Relaxed structures from a DFT study of C on Al's site in AlN (P63mc)

They can include metastable forms, forms that only their symmetry keeps from distorting, and reference structures, such as a clean host or a free molecule. Many lattices were held, and may come from another functional. Learned potentials proposed many of the starting structures, and made any amorphous part.

A supercell with the defect (35 Al, 1 C and 36 N atoms, charge -1), relaxed in HSE06:
72
Lattice="-7.7678 -2.6908 -4.9789 7.7678 2.6908 -4.9789 4.6607 -8.0725 4.9789" pbc="T T T"
N -1.554 -0.909 -8.067
N 1.554 -0.884 -8.043
Al -0.003 -1.789 -7.465
N 1.529 -4.498 -5.575
N -3.162 -1.752 -5.554
N -0.003 -1.797 -5.566
N 4.634 0.815 -5.552
N 4.701 -4.692 -5.495
N -1.583 -4.463 -5.543
N 3.111 -1.873 -5.545
Al 1.547 -6.309 -5.013
Al 3.122 -3.7 -4.961
Al -0.011 -3.59 -4.968
Al -3.136 -3.542 -4.96
Al 4.664 -0.959 -4.957
Al -1.569 -0.868 -5.022
Al 1.558 -0.913 -4.97
Al 6.173 1.782 -5
C 5.468 -5.814 -4.69
N 4.815 -6.191 -3.324
N -4.638 -6.291 -3.052
N -1.574 -6.302 -3.063
N 1.565 -6.253 -3.115
N -3.107 -3.598 -3.06
N -0.005 -3.596 -3.065
N 3.12 -3.588 -3.066
N -1.543 -0.905 -3.122
N 1.551 -0.874 -3.051
N 4.655 -0.894 -3.053
N 7.775 -0.888 -3.073
N 7.822 -6.27 -3.029
N 6.248 -3.546 -3.028
Al 3.168 -7.141 -2.69
Al 0.025 -7.166 -2.514
Al 6.264 -7.156 -2.499
Al -4.657 -4.496 -2.472
Al -1.561 -4.515 -2.459
Al 1.558 -4.483 -2.487
Al 4.701 -4.453 -2.498
Al 7.794 -4.473 -2.459
Al -3.077 -1.799 -2.472
Al -0.012 -1.791 -2.489
Al 3.099 -1.782 -2.471
Al 6.218 -1.771 -2.468
Al 9.324 -1.806 -2.494
Al 4.639 0.915 -2.473
Al -3.104 -7.248 -2.444
N 3.162 -7.149 -0.717
N 6.21 -7.188 -0.606
N 0.089 -7.129 -0.647
N -1.558 -4.563 -0.56
N 10.676 -4.614 -0.639
N 1.565 -4.459 -0.591
N 4.64 -4.478 -0.604
N 7.71 -4.484 -0.567
N -0.025 -1.814 -0.588
N 3.058 -1.738 -0.566
N -1.705 -9.729 -0.517
Al 1.612 -6.264 -0.048
Al 4.662 -6.28 -0.012
Al 7.77 -6.29 -0.006
Al -0.017 -3.613 0.002
Al 3.1 -3.558 0.011
Al 6.185 -3.58 0.012
Al 1.465 -0.829 0.018
Al -0.099 -8.856 0.061
Al -1.504 -6.433 0.064
N 1.564 -6.271 1.857
N 4.632 -6.298 1.869
N 7.741 -6.281 1.902
Al 3.09 -7.195 2.545
Al 6.159 -7.136 2.53

A supercell with the defect (35 Al, 1 C and 36 N atoms, charge -1), relaxed in PBEsol:
72
Lattice="-7.7678 -2.6908 -4.9789 7.7678 2.6908 -4.9789 4.6607 -8.0725 4.9789" pbc="T T T"
N -1.555 -0.912 -8.065
N 1.553 -0.884 -8.043
Al -0.003 -1.79 -7.464
N 1.526 -4.497 -5.575
N -0.004 -1.797 -5.564
N -3.166 -1.749 -5.552
N 4.636 0.816 -5.551
N 4.697 -4.703 -5.494
N -1.585 -4.463 -5.542
N 3.111 -1.876 -5.544
Al 1.548 -6.306 -5.012
Al 3.123 -3.704 -4.964
Al -0.012 -3.589 -4.967
Al -3.138 -3.54 -4.96
Al 4.663 -0.961 -4.956
Al -1.569 -0.864 -5.024
Al 1.559 -0.914 -4.97
Al 6.176 1.78 -4.997
C 5.462 -5.819 -4.693
N 4.816 -6.191 -3.334
N -4.637 -6.289 -3.052
N -1.576 -6.303 -3.063
N 1.563 -6.252 -3.116
N -3.107 -3.597 -3.059
N -0.007 -3.595 -3.063
N 3.12 -3.589 -3.066
N -1.543 -0.9 -3.122
N 1.551 -0.873 -3.051
N 4.655 -0.894 -3.052
N 7.775 -0.889 -3.073
N 7.822 -6.271 -3.029
N 6.248 -3.547 -3.027
Al 3.171 -7.139 -2.701
Al 0.024 -7.166 -2.517
Al 6.262 -7.156 -2.498
Al -4.659 -4.494 -2.472
Al -1.561 -4.515 -2.459
Al 1.557 -4.482 -2.486
Al 4.7 -4.455 -2.498
Al 7.795 -4.473 -2.46
Al -3.075 -1.798 -2.472
Al -0.013 -1.79 -2.488
Al 3.099 -1.783 -2.471
Al 6.218 -1.77 -2.466
Al 9.325 -1.806 -2.495
Al 4.638 0.915 -2.473
Al -3.105 -7.247 -2.443
N 3.165 -7.149 -0.726
N 6.211 -7.188 -0.606
N 0.09 -7.129 -0.648
N -1.559 -4.568 -0.559
N 10.7 -4.602 -0.623
N 1.565 -4.459 -0.589
N 4.639 -4.478 -0.604
N 7.713 -4.484 -0.567
N -0.026 -1.818 -0.587
N 3.055 -1.735 -0.565
N -1.716 -9.726 -0.517
Al 1.617 -6.265 -0.05
Al 4.663 -6.28 -0.013
Al 7.772 -6.29 -0.007
Al -0.018 -3.616 0.002
Al 3.099 -3.556 0.012
Al 6.185 -3.579 0.012
Al 1.462 -0.827 0.015
Al -0.098 -8.857 0.06
Al -1.505 -6.433 0.063
N 1.568 -6.274 1.857
N 4.632 -6.298 1.867
N 7.74 -6.282 1.901
Al 6.159 -7.137 2.532
Al 3.096 -7.192 2.55

A supercell with the defect (35 Al, 1 C and 36 N atoms, charge -1), relaxed in RPBE:
72
Lattice="-7.7678 -2.6908 -4.9789 7.7678 2.6908 -4.9789 4.6607 -8.0725 4.9789" pbc="T T T"
N -1.555 -0.912 -8.065
N 1.553 -0.885 -8.043
Al -0.003 -1.79 -7.464
N 1.526 -4.496 -5.575
N -0.004 -1.797 -5.564
N -3.167 -1.75 -5.552
N 4.637 0.816 -5.551
N 4.689 -4.694 -5.501
N -1.585 -4.462 -5.542
N 3.11 -1.874 -5.544
Al 1.551 -6.307 -5.013
Al 3.121 -3.699 -4.964
Al -0.012 -3.59 -4.967
Al -3.138 -3.54 -4.96
Al 4.663 -0.961 -4.957
Al -1.57 -0.864 -5.024
Al 1.559 -0.914 -4.97
Al 6.177 1.783 -4.998
C 5.468 -5.815 -4.69
N 4.807 -6.196 -3.323
N -4.638 -6.289 -3.052
N -1.575 -6.302 -3.064
N 1.563 -6.252 -3.115
N -3.106 -3.597 -3.059
N -0.007 -3.596 -3.063
N 3.119 -3.588 -3.066
N -1.543 -0.9 -3.122
N 1.551 -0.875 -3.052
N 4.655 -0.893 -3.052
N 7.775 -0.889 -3.073
N 7.822 -6.272 -3.028
N 6.248 -3.546 -3.027
Al 3.17 -7.141 -2.698
Al 0.024 -7.166 -2.518
Al 6.261 -7.157 -2.497
Al -4.659 -4.494 -2.472
Al -1.562 -4.515 -2.459
Al 1.557 -4.482 -2.486
Al 4.699 -4.455 -2.497
Al 7.795 -4.473 -2.461
Al -3.074 -1.798 -2.471
Al -0.013 -1.79 -2.489
Al 3.099 -1.783 -2.471
Al 6.218 -1.769 -2.467
Al 9.325 -1.806 -2.495
Al 4.638 0.915 -2.473
Al -3.106 -7.246 -2.447
N 3.164 -7.149 -0.725
N 6.211 -7.188 -0.605
N 0.09 -7.129 -0.649
N -1.56 -4.569 -0.558
N 10.709 -4.597 -0.62
N 1.565 -4.458 -0.589
N 4.639 -4.478 -0.603
N 7.714 -4.484 -0.567
N -0.026 -1.818 -0.587
N 3.056 -1.737 -0.565
N -1.712 -9.737 -0.523
Al 1.617 -6.265 -0.049
Al 4.663 -6.28 -0.013
Al 7.772 -6.29 -0.007
Al -0.019 -3.616 0.002
Al 3.1 -3.556 0.012
Al 6.186 -3.579 0.011
Al 1.464 -0.831 0.015
Al -0.1 -8.859 0.058
Al -1.507 -6.433 0.062
N 1.569 -6.274 1.858
N 4.632 -6.298 1.867
N 7.74 -6.282 1.901
Al 6.16 -7.139 2.528
Al 3.096 -7.192 2.553

A supercell with the defect (35 Al, 1 C and 36 N atoms, charge -1), relaxed in r2SCAN:
72
Lattice="-7.7678 -2.6908 -4.9789 7.7678 2.6908 -4.9789 4.6607 -8.0725 4.9789" pbc="T T T"
N -1.554 -0.91 -8.067
N 1.554 -0.885 -8.044
Al -0.004 -1.79 -7.465
N 1.528 -4.497 -5.575
N -3.162 -1.753 -5.554
N -0.004 -1.797 -5.567
N 4.636 0.817 -5.552
N 4.694 -4.677 -5.503
N -1.583 -4.464 -5.545
N 3.11 -1.87 -5.546
Al 1.549 -6.308 -5.011
Al 3.119 -3.695 -4.961
Al -0.011 -3.59 -4.968
Al -3.136 -3.543 -4.961
Al 4.664 -0.958 -4.957
Al -1.569 -0.869 -5.02
Al 1.558 -0.913 -4.971
Al 6.175 1.783 -4.999
C 5.478 -5.808 -4.687
N 4.81 -6.194 -3.309
N -4.64 -6.29 -3.054
N -1.573 -6.301 -3.065
N 1.564 -6.254 -3.114
N -3.107 -3.598 -3.061
N -0.006 -3.596 -3.065
N 3.119 -3.588 -3.067
N -1.544 -0.904 -3.121
N 1.55 -0.876 -3.054
N 4.655 -0.894 -3.054
N 7.774 -0.889 -3.074
N 7.821 -6.271 -3.029
N 6.247 -3.547 -3.028
Al 3.165 -7.143 -2.684
Al 0.024 -7.166 -2.514
Al 6.264 -7.159 -2.496
Al -4.658 -4.496 -2.472
Al -1.561 -4.514 -2.46
Al 1.557 -4.483 -2.487
Al 4.699 -4.451 -2.496
Al 7.794 -4.473 -2.457
Al -3.077 -1.799 -2.471
Al -0.013 -1.791 -2.488
Al 3.099 -1.782 -2.471
Al 6.218 -1.771 -2.468
Al 9.323 -1.806 -2.494
Al 4.639 0.915 -2.474
Al -3.106 -7.246 -2.449
N 3.161 -7.15 -0.714
N 6.211 -7.188 -0.605
N 0.088 -7.129 -0.647
N -1.558 -4.563 -0.56
N 10.681 -4.611 -0.638
N 1.565 -4.46 -0.592
N 4.641 -4.478 -0.603
N 7.713 -4.484 -0.567
N -0.025 -1.815 -0.589
N 3.059 -1.741 -0.567
N -1.696 -9.741 -0.526
Al 1.611 -6.264 -0.046
Al 4.662 -6.28 -0.012
Al 7.771 -6.289 -0.006
Al -0.017 -3.613 0.002
Al 3.099 -3.559 0.011
Al 6.187 -3.579 0.012
Al 1.467 -0.834 0.017
Al -0.098 -8.857 0.06
Al -1.505 -6.432 0.063
N 1.564 -6.272 1.858
N 4.633 -6.297 1.869
N 7.742 -6.281 1.901
Al 3.092 -7.194 2.546
Al 6.16 -7.139 2.526
